Relaxed crystal structures

Pb2MnTiO6 (I4mm), relaxed in r2SCAN:
{"group": "I4mm", "cell": {"a": 5.475, "c": 7.86}, "sites": [["Pb", "4b", 0, 0.5, 0], ["Mn", "2a", 0, 0, 0.2366], ["Ti", "2a", 0, 0, 0.7433], ["O", "2a", 0, 0, 0.4685], ["O", "2a", 0, 0, 0.979], ["O", "8c", 0.2465, 0.2465, 0.2229]]}

Pb2MnHfO6 (R3), relaxed in r2SCAN:
{"group": "R3", "cell": {"a": 5.611, "c": 13.757}, "sites": [["Pb", "3a", 0, 0, 0.272], ["Pb", "3a", 0, 0, 0.7715], ["Mn", "3a", 0, 0, 0.0132], ["Hf", "3a", 0, 0, 0.5147], ["O", "9b", 0.1811, 0.3227, 0.0901], ["O", "9b", 0.8222, 0.6841, 0.9306]]}

PbLa2CoO6 (P21/c), relaxed in r2SCAN:
{"group": "P2_1/n", "cell": {"a": 5.688, "b": 5.934, "c": 8.119, "beta": 89.48}, "sites": [["La", "4e", 0.9835, 0.0585, 0.25], ["Co", "2c", 0, 0.5, 0], ["Pb", "2b", 0.5, 0, 0], ["O", "4e", 0.1082, 0.4612, 0.2425], ["O", "4e", 0.7014, 0.3058, 0.0558], ["O", "4e", 0.192, 0.2033, 0.9435]]}

Pb3Ta2Sb2O13 (Cm), relaxed in r2SCAN:
{"group": "Cm", "cell": {"a": 12.889, "b": 7.479, "c": 7.417, "beta": 125.16}, "sites": [["Pb", "2a", 0.4995, 0, 0.002], ["Pb", "4b", 0.2541, 0.2488, 0.0064], ["Sb", "2a", 0.0089, 0, 0.0257], ["Sb", "2a", 0.0108, 0, 0.5247], ["Ta", "4b", 0.2596, 0.2508, 0.5201], ["O", "2a", 0.3238, 0, 0.5977], ["O", "4b", 0.1388, 0.1857, 0.5982], ["O", "2a", 0.9418, 0, 0.2066], ["O", "4b", 0.1347, 0.1865, 0.2108], ["O", "2a", 0.7018, 0, 0.4659], ["O", "4b", 0.8848, 0.1855, 0.4618], ["O", "2a", 0.08, 0, 0.8485], ["O", "4b", 0.8863, 0.1923, 0.848], ["O", "2a", 0.3624, 0, 0.0848]]}
